Relaxed surfaces of Ge2Ga15Al16As31 (R3m)

Miller indices refer to the conventional cell with roughly a = 8.0 Å, c = 78.5 Å. A slab's termination, or an adsorbate's site, needn't be the most stable one. Unless it was free, the lattice is the bulk crystal's, which may come from another functional.

A (01-12) slab (32 Al, 62 As, 30 Ga and 4 Ge atoms), relaxed in r2SCAN with the first 48 atoms held:
128
Lattice="8.0328 0 0 0 26.6426 0 0 0 26.3742" pbc="T T F"
As 2.009 0.624 10.835
As 6.023 0.624 10.835
As 0 7.272 10.832
As 4.016 7.262 10.834
As 1.998 13.931 10.837
As 6.035 13.931 10.837
As 0 20.587 10.827
As 4.016 20.602 10.833
Al 0 1.241 12.102
Al 4.016 1.231 12.119
Al 2.012 7.889 12.12
Al 6.021 7.889 12.12
Al 0 14.516 12.112
Al 4.016 14.491 12.103
Al 2 21.153 12.113
Al 6.033 21.153 12.113
As 4.016 3.619 12.541
As 1.989 10.31 12.535
As 6.044 10.31 12.535
As 4.016 16.941 12.543
As 0 16.956 12.544
As 2.033 23.611 12.528
As 6 23.611 12.528
As 0 3.636 12.554
Ga 2.02 4.268 13.826
Ga 6.013 4.268 13.826
Ga 4.016 10.858 13.82
Ga 2.009 17.534 13.823
Ga 6.024 17.534 13.823
Ge 0 24.22 13.828
Ga 0 10.867 13.882
Ga 4.016 24.262 13.869
As 0 13.329 14.245
As 0 0.005 14.257
As 4.016 0.018 14.258
As 2.012 6.657 14.253
As 6.021 6.657 14.253
As 4.016 13.308 14.254
As 2.011 19.98 14.257
As 6.022 19.98 14.257
Al 0 7.272 15.541
Al 4.016 7.284 15.54
Al 2.004 13.884 15.535
Al 6.029 13.884 15.535
Al 0 20.55 15.524
Al 4.016 20.559 15.535
Al 2.024 0.631 15.554
Al 6.009 0.631 15.554
Ge 4.618 25.548 7.041
As 2.024 7.943 7.142
As 6.017 7.966 7.135
As 8.014 1.369 7.181
As 4.014 14.796 7.17
As 8.031 14.776 7.194
As 1.98 21.427 7.218
As 6.03 21.423 7.194
As 4.034 1.284 7.269
Ga 1.246 5.745 7.541
Ga 6.796 5.772 7.539
Ga 5.241 19.242 7.548
Ga 2.764 19.244 7.563
Ga 7.085 25.86 7.562
Ga 4.02 12.576 7.803
Ga 0.002 12.605 7.889
Al 1.991 1.636 8.547
Al 4.021 8.206 8.515
Al 0.006 8.351 8.505
Al 6.018 1.792 8.571
Al 8.01 21.722 8.589
Al 4.015 21.861 8.579
Al 2.038 15.138 8.653
Al 5.991 15.136 8.652
As 2.041 4.102 9.136
Ge 4.017 10.642 9.118
As 6.046 17.557 9.134
As 8.022 24.17 9.122
As 6.007 4.188 9.193
As 1.986 17.553 9.157
As 4.025 24.253 9.159
As 0.002 10.757 9.287
Ga 1.981 24.891 10.338
Ga 0.032 4.816 10.409
Ga 3.995 4.858 10.391
Ga 2.112 11.5 10.404
Ga 5.924 11.499 10.404
Ga 4.025 18.155 10.439
Ga 8.024 18.19 10.415
Ga 6.029 24.862 10.392
As 6.079 3.048 15.918
As 4.054 9.707 15.945
As 2.045 16.331 15.902
As 0.052 23.015 15.929
As 1.979 3.037 16.086
Ge 8.006 9.67 16.067
As 5.992 16.323 16.063
As 3.993 22.992 16.075
Ga 4.114 3.459 17.289
Ga 2.05 10.048 17.274
Ga 0.085 16.738 17.269
Ga 6.1 23.445 17.283
Ga 7.949 3.605 17.409
Ga 5.995 10.197 17.362
Ga 3.922 16.888 17.367
Ga 1.952 23.601 17.394
As 4.035 5.903 17.641
As 2.042 12.541 17.642
As 0.012 19.203 17.628
As 6.033 25.889 17.643
As 0.004 6.11 17.806
As 6.014 12.789 17.812
As 4.014 19.439 17.793
As 2.006 26.131 17.811
Al 4.151 0.44 18.541
Al 7.901 0.471 18.532
Al 2.141 7.097 18.523
Al 5.912 7.139 18.51
Al 0.141 13.733 18.494
Al 3.89 13.804 18.508
Al 1.883 20.435 18.49
Al 6.157 20.398 18.496
As 4.749 2.529 19.549
As 2.753 9.179 19.534
As 0.719 15.841 19.516
As 1.259 22.514 19.536
As 6.756 22.5 19.504
As 7.274 2.532 19.587
As 5.271 9.2 19.556
As 3.246 15.882 19.555

A (01-12) slab (32 Al, 62 As, 30 Ga and 4 Ge atoms), relaxed in r2SCAN with the first 48 atoms held:
128
Lattice="8.0328 0 0 0 26.6426 0 0 0 27.6408" pbc="T T F"
Al 0 8.495 12.14
Al 4.016 8.483 12.142
Al 2.013 15.095 12.136
Al 6.02 15.095 12.136
Al 0 21.77 12.136
Al 4.016 21.761 12.125
Al 1.993 1.842 12.154
Al 6.04 1.842 12.154
As 2.017 4.244 12.565
As 6.016 4.244 12.565
As 0 10.91 12.593
Ge 4.016 10.876 12.565
As 2.006 17.547 12.566
As 6.026 17.547 12.566
As 0 24.202 12.566
As 4.016 24.209 12.596
Ga 2.059 11.487 13.82
Ga 5.974 11.487 13.82
Ga 0 18.139 13.848
Ga 4.016 18.137 13.848
Ga 1.979 24.876 13.845
Ga 6.054 24.876 13.845
Ga 0 4.865 13.857
Ga 4.016 4.87 13.871
As 2.009 0.624 14.285
As 6.023 0.624 14.285
As 0 7.272 14.283
As 4.016 7.262 14.285
As 1.998 13.931 14.288
As 6.035 13.931 14.288
As 0 20.587 14.278
As 4.016 20.602 14.284
Al 0 1.241 15.553
Al 4.016 1.231 15.569
Al 2.012 7.889 15.571
Al 6.021 7.889 15.571
Al 0 14.516 15.563
Al 4.016 14.491 15.553
Al 2 21.153 15.564
Al 6.033 21.153 15.564
As 0 3.636 16.005
As 4.016 3.619 15.992
As 1.989 10.31 15.986
As 6.044 10.31 15.986
As 4.016 16.941 15.994
As 0 16.956 15.994
As 2.033 23.611 15.979
As 6 23.611 15.979
As 6.05 2.057 7.148
As 1.958 2.039 7.179
As 0.031 8.759 7.183
As 3.986 8.778 7.19
As 2.022 15.318 7.207
As 3.99 21.979 7.216
As 0.016 22.025 7.257
Ga 4.797 6.602 7.641
As 6.047 14.125 7.597
Ga 4.786 19.784 7.599
Ga 7.273 19.809 7.608
Ga 2.755 26.521 7.631
Ga 5.232 26.547 7.598
Ga 7.269 6.581 7.661
Ga 1.977 13.12 7.802
Al 4.015 2.511 8.488
Al 6.03 9.368 8.466
Al 8.009 2.377 8.576
Al 2.004 8.95 8.595
Al 4.135 15.482 8.635
Al 7.943 15.486 8.641
Al 2.025 22.261 8.63
Al 5.996 22.418 8.593
As 6.013 11.95 9.043
As 4.047 17.999 9.096
As 8.025 18.006 9.086
As 0.007 4.813 9.161
As 3.988 4.88 9.186
As 1.994 24.773 9.19
As 6.041 24.853 9.191
As 2.005 11.379 9.323
Ga 1.977 5.497 10.428
Ga 6.035 5.517 10.446
Ga 2.014 18.679 10.37
Ga 6.037 18.716 10.429
Ga 4.078 12.161 10.541
Ga 7.971 12.164 10.506
Ga 0.013 25.515 10.49
Ge 4.009 25.456 10.49
As -0.001 1.285 10.836
As 4.015 1.284 10.808
As 6.029 8.024 10.764
As 2.008 21.138 10.837
As 6.026 21.207 10.813
As 2.003 7.893 10.855
As 0.023 14.562 10.907
As 3.995 14.569 10.892
Ge 0.062 23.189 17.23
Ga 4.012 10.725 17.261
Ga 2.063 17.391 17.321
Ga 1.952 4.102 17.358
Ga 6.084 4.111 17.364
Ga 0.006 10.775 17.435
Ga 5.951 17.524 17.357
Ga 3.954 24.257 17.402
As 0.002 26.348 17.507
As 1.979 6.594 17.726
As 6.067 6.612 17.749
As 4.024 13.151 17.676
As 2.034 19.815 17.654
As 4.018 0.144 17.828
As 0 13.377 17.813
As 6.014 20.015 17.822
Al 1.763 1.024 18.447
Al 6.274 1.028 18.436
Al 0.134 21.074 18.434
Al 4.01 7.612 18.524
Al 2.131 14.351 18.544
Al 5.909 14.38 18.525
Al 3.904 21.016 18.533
Al 0.028 7.754 18.654
As 1.266 3.115 19.562
As 6.769 3.114 19.563
As 3.83 9.751 19.58
As 2.742 16.435 19.558
As 5.282 16.451 19.554
As 3.348 23.134 19.562
Ga 6.186 9.783 19.719
As 0.841 23.161 19.673
Ge 0.485 9.889 19.825

A (1 0 -1 10) slab (32 Al, 62 As, 30 Ga and 4 Ge atoms), relaxed in r2SCAN with the first 64 atoms held:
128
Lattice="8.0328 0 0 0 35.0148 0 0 0 23.424" pbc="T T F"
As 0 6.442 9.593
As 4.016 6.452 9.582
As 2.033 15.19 9.577
As 6 15.19 9.577
As 0 23.948 9.592
As 4.016 23.968 9.587
As 1.989 32.715 9.565
As 6.044 32.715 9.565
Ga 2.008 7.813 9.927
Ga 6.025 7.813 9.927
Ge 0 16.586 9.909
Ga 4.016 16.645 9.903
Ga 1.997 25.357 9.885
Ga 6.036 25.357 9.885
Ga 4.016 34.062 9.937
Ga 0 34.116 9.968
As 2.018 3.233 10.887
As 6.014 3.233 10.887
As 0 11.976 10.885
As 4.016 11.99 10.877
As 2.007 20.747 10.874
As 6.026 20.747 10.874
As 0 29.491 10.882
As 4.016 29.486 10.892
Al 0 4.572 11.237
Al 4.016 4.595 11.223
Al 2 13.335 11.242
Al 6.033 13.335 11.242
Al 0 22.13 11.199
Al 4.016 22.124 11.18
Al 2.012 30.883 11.202
Al 6.021 30.883 11.202
As 4.016 0.026 12.196
As 2.006 8.744 12.197
As 6.026 8.744 12.197
As 0 17.522 12.215
As 4.016 17.494 12.201
As 2.017 26.262 12.182
As 6.016 26.262 12.182
Ge 0 34.997 12.205
Ga 1.957 1.346 12.508
Ga 6.076 1.346 12.508
Ga 0 10.116 12.532
Ga 4.016 10.115 12.534
Ga 2.038 18.915 12.471
Ga 5.995 18.915 12.471
Ga 0 27.66 12.501
Ga 4.016 27.674 12.506
As 0 5.519 13.501
As 4.016 5.525 13.48
As 2.011 14.283 13.495
As 6.022 14.283 13.495
As 0 23.049 13.479
As 4.016 23.04 13.489
As 2.012 31.786 13.493
As 6.021 31.786 13.493
Al 2.013 6.881 13.849
Al 6.02 6.881 13.849
Al 0 15.629 13.837
Al 4.016 15.644 13.837
Al 1.993 24.445 13.807
Al 6.04 24.445 13.807
Al 0 33.177 13.814
Al 4.016 33.183 13.803
As 0 30.131 6.67
As 2.009 3.888 6.849
As 6.024 3.888 6.849
As 0 12.626 6.802
As 2.005 21.4 6.835
As 6.028 21.4 6.835
As 4.016 12.667 6.872
Ge 4.016 30.419 7.514
Ga 1.813 31.314 7.596
Ga 6.22 31.314 7.596
Ga 0 4.859 7.721
Ga 4.016 4.862 7.718
Ga 1.979 13.619 7.679
Ga 6.053 13.619 7.679
Ga 0 22.385 7.707
Ga 4.016 22.387 7.714
As 4.016 18.258 8.131
As 1.983 27.006 8.115
As 6.05 27.006 8.115
As 0 0.712 8.158
As 4.016 0.721 8.197
As 2.008 9.49 8.188
As 6.025 9.49 8.188
As 0 18.245 8.171
Al 2.003 2.06 8.574
Al 6.03 2.06 8.574
Al 0 10.808 8.562
Al 4.016 10.807 8.572
Al 2.034 19.608 8.59
Al 5.999 19.608 8.59
Al 0 28.366 8.584
Al 4.016 28.195 8.699
Ga 0 3.501 14.734
Ga 0 20.979 14.675
Ga 2.026 29.767 14.697
Ga 6.007 29.767 14.697
Ga 4.016 3.529 14.76
Ga 2.008 12.288 14.758
Ga 6.025 12.288 14.758
As 2.119 19.871 14.831
As 5.914 19.871 14.831
As 2.017 2.251 15
As 6.015 2.251 15
As 0 11.003 14.993
As 4.016 11.005 14.996
As 0 28.51 14.958
As 4.016 28.471 14.995
Ge 4.016 21.505 15.504
Al 2.017 17.666 15.828
Al 6.015 17.666 15.828
Al 0 8.76 15.941
Al 4.016 8.763 15.945
Al 4.016 26.224 15.922
Al 0 26.276 15.93
Al 1.989 35.011 15.911
Al 6.044 35.011 15.911
As 0 16.398 16.193
As 4.016 16.371 16.215
As 4.016 33.777 16.236
As 2.009 7.512 16.283
As 6.024 7.512 16.283
As 1.992 25.01 16.262
As 6.041 25.01 16.262
As 0 33.739 16.296

A (10-11) slab (32 Al, 62 As, 30 Ga and 4 Ge atoms), relaxed in r2SCAN with the first 48 atoms held:
128
Lattice="8.0328 0 0 -4.0164 26.3381 0 0 0 27.1567" pbc="T T F"
Ge 0 12.226 11.304
As 4.016 12.267 11.322
As -1.984 25.411 11.288
As 1.984 25.411 11.288
Al 0 9.806 11.518
Al 4.016 9.818 11.513
Al -2.016 22.93 11.526
Al 2.016 22.93 11.526
As 0 2.455 12.167
As 4.016 2.468 12.165
As -2.018 15.625 12.173
As 2.018 15.625 12.173
Ge 0 -0.001 12.384
Ga 4.016 0.05 12.414
Ga -1.957 13.144 12.357
Ga 1.957 13.144 12.357
As 2 5.823 13.029
As 6.033 5.823 13.029
As 0 18.975 13.037
As 4.016 18.989 13.034
Al 0 16.494 13.249
Al 2.024 3.397 13.257
Al 6.009 3.397 13.257
Al 4.016 16.521 13.252
As 0 9.184 13.904
As 4.016 9.194 13.9
As -2.005 22.355 13.902
As 2.005 22.355 13.902
Ga 0 6.767 14.127
Ga 4.016 6.759 14.115
Ga -2.008 19.88 14.119
Ga 2.008 19.88 14.119
As 2.027 12.57 14.754
As 6.005 12.57 14.754
As 0 25.707 14.768
As 4.016 25.721 14.795
Al 2.005 10.124 14.983
Al 6.028 10.124 14.983
Al 0 23.247 14.985
Al 4.016 23.235 14.977
As 2.007 2.775 15.632
As 6.026 2.775 15.632
As 0 15.912 15.634
As 4.016 15.929 15.62
Ga 2.038 0.352 15.828
Ga 5.995 0.352 15.828
Ga 0 13.433 15.853
Ga 4.016 13.458 15.91
As -2.021 21.994 6.673
As 1.99 21.982 6.679
As -0.216 8.905 6.753
As 3.703 9.007 6.813
As 5.466 12.084 7.477
As 4.007 25.217 7.594
As -0.011 25.208 7.709
Ga -2.049 20.112 7.915
Ga 1.964 20.107 7.933
Ga -0.113 6.996 7.986
Al -0.014 22.83 7.999
Al 4 22.849 7.983
Ga 3.799 7.092 8.051
Al 5.81 9.744 8.065
Al 1.696 9.697 8.224
Ga -0.644 13.284 8.294
As 1.997 2.167 8.441
As 6.006 2.159 8.438
As -0.196 15.626 8.402
As 3.854 15.418 8.451
Ga -2.05 26.061 8.759
Ga 2.029 26.057 8.758
As 1.344 12.077 8.892
Ga 3.773 13.053 9
Al -0.018 2.726 9.614
Al 4.003 2.728 9.637
As 4.012 5.381 9.644
As -0.034 5.374 9.664
Al -2.186 16.045 9.7
Al 1.873 15.989 9.69
As -2.079 18.615 9.716
As 1.949 18.588 9.718
As 6.003 8.916 10.421
As -0.008 22.091 10.41
As 4.006 22.096 10.395
As 1.986 8.817 10.507
Ga 1.99 6.405 10.685
Ga 5.994 6.486 10.679
Ga -0.05 19.676 10.715
Ga 3.966 19.688 10.711
As 4.014 6.071 16.419
As 2.002 19.254 16.436
As 0.009 6.112 16.577
As -2.009 19.3 16.586
Al 4.015 3.618 16.711
Al 2.007 16.797 16.687
Al 0.002 3.65 16.788
Al -2.012 16.821 16.758
As 2.04 9.433 17.403
As 6.012 9.402 17.389
As 0.003 22.616 17.419
As 4.009 22.62 17.406
Ga 5.943 6.92 17.648
Ga 2.101 6.935 17.662
Ga 0.086 20.111 17.674
Ga 3.925 20.108 17.667
Al 0.001 10.607 17.913
Al -2.008 23.869 17.905
Al 2.005 23.885 17.912
Al 4.04 10.694 17.995
As -0.166 12.95 18.33
As -2.081 26.199 18.275
As 2.08 26.214 18.279
Ge 4.376 13.033 18.404
Ga 2.103 13.606 18.705
As 4.015 2.86 19.097
As 1.963 16.076 19.105
As 0.002 3.166 19.241
As -2.02 16.376 19.223
Ge 4.014 0.352 19.638
Al 2.129 4.296 19.601
Al 5.905 4.292 19.599
Al 0.082 17.528 19.582
Al 3.882 17.483 19.57
As 2.763 6.573 20.05
As 5.281 6.57 20.042
Ga 0.003 0.48 20.09
As 0.75 19.785 20.069
As 3.269 19.757 20.059
Ga -1.932 13.79 20.241

A (10-17) slab (32 Al, 62 As, 30 Ga and 4 Ge atoms), relaxed in r2SCAN with the first 48 atoms held:
128
Lattice="8.0328 0 0 -4.0164 30.8512 0 0 0 25.6288" pbc="T T F"
As 2.012 7.055 10.685
As 6.021 7.055 10.685
As 0 22.482 10.682
As 4.016 22.497 10.677
Al 0 8.372 11.236
Al 4.016 8.38 11.226
Al -2 23.761 11.264
Al 2 23.761 11.264
As 4.016 3.648 11.431
As 0 3.67 11.43
As -2.006 19.074 11.43
As 2.006 19.074 11.43
Ga 2.02 4.988 11.958
Ga 6.013 4.988 11.958
Ga 0 20.37 11.992
Ga 4.016 20.369 11.994
As 2.009 0.278 12.154
As 6.023 0.278 12.154
As 0 15.676 12.171
As 4.016 15.685 12.151
Al 0 1.582 12.688
Al 4.016 1.586 12.708
Al -2.013 16.959 12.743
Al 2.013 16.959 12.743
As 2.027 12.295 12.886
As 6.005 12.295 12.886
As 0 27.723 12.931
As 4.016 27.698 12.913
Ga -2.038 29.053 13.418
Ga 2.038 29.053 13.418
Ga 0 13.56 13.48
Ga 4.016 13.607 13.52
As 0 8.888 13.648
As 4.016 8.895 13.639
As -2.011 24.315 13.645
As 2.011 24.315 13.645
Al 2.005 10.213 14.189
Al 6.028 10.213 14.189
Al 0 25.584 14.21
Al 4.016 25.598 14.212
As 2 5.492 14.375
As 6.033 5.492 14.375
As 0 20.917 14.381
As 4.016 20.906 14.391
Ga 0 6.829 14.933
Ga 4.016 6.816 14.925
Ga -2.009 22.201 14.951
Ga 2.009 22.201 14.951
As 2.003 8.561 6.806
As 6.03 8.561 6.806
As 0 24.032 6.772
As 4.016 24.062 6.844
As 4.016 5.159 7.463
As -2.008 20.724 7.47
As 2.008 20.724 7.47
Ga -1.979 24.832 7.846
Ga 1.979 24.832 7.846
Ga 0 9.381 7.895
Ga 4.016 9.376 7.851
As 0 5.31 8.058
Al 2.139 6.512 8.204
Al 5.894 6.512 8.204
Al 0 21.944 8.188
Al 4.016 21.943 8.193
As 2.051 1.818 8.645
As 5.982 1.818 8.645
Ga 0 3.058 8.949
Ga 4.016 3.239 8.915
As 2.019 13.914 8.935
As 6.014 13.914 8.935
Ga -2.003 18.798 8.864
Ga 2.003 18.798 8.864
As 4.016 29.277 8.949
As 0 17.413 8.957
As 4.016 17.431 8.979
As 0 29.22 9.015
Al 0 15.057 9.73
Al 4.016 15.072 9.727
Al -2.027 30.468 9.724
Al 2.027 30.468 9.724
Ge 0 10.52 10.034
As 4.016 10.537 10.002
As -2.017 25.929 10.047
As 2.017 25.929 10.047
Ga 1.973 11.946 10.31
Ga 6.06 11.946 10.31
Ge 0 27.303 10.432
Ga 4.016 27.391 10.389
As 0 2.084 15.112
As 4.016 2.197 15.118
As -1.993 17.637 15.136
As 1.993 17.637 15.136
Al 1.959 3.429 15.754
Al 6.073 3.429 15.754
Al 0 18.902 15.809
Al 4.016 18.872 15.807
As -2.119 29.69 15.907
As 2.119 29.69 15.907
As 0 14.212 16.003
Ga 0 30.832 15.98
Ge 4.016 14.151 16.053
Ga 2.06 15.445 16.061
Ga 5.972 15.445 16.061
Al 0 11.904 16.629
Al -1.944 27.419 16.602
Al 1.944 27.419 16.602
As 1.996 10.578 16.714
As 6.037 10.578 16.714
Al 4.016 11.877 16.714
As 0 26.05 16.694
As 4.016 26.14 16.715
Ge 0 0.306 16.899
As 0 7.25 17.406
As 4.016 7.267 17.392
As -1.846 22.808 17.406
As 1.846 22.808 17.406
Ga 4.016 23.749 17.411
Al 0 4.921 18.047
Al 4.016 4.927 18.018
Al -2.033 20.48 18.045
Al 2.033 20.48 18.045
As 2.009 3.598 18.219
As 6.023 3.598 18.219
Ga 2 8.467 18.164
Ga 6.033 8.467 18.164
As 4.016 19.13 18.264
As 0 19.182 18.253
Ga 0 24.239 18.764
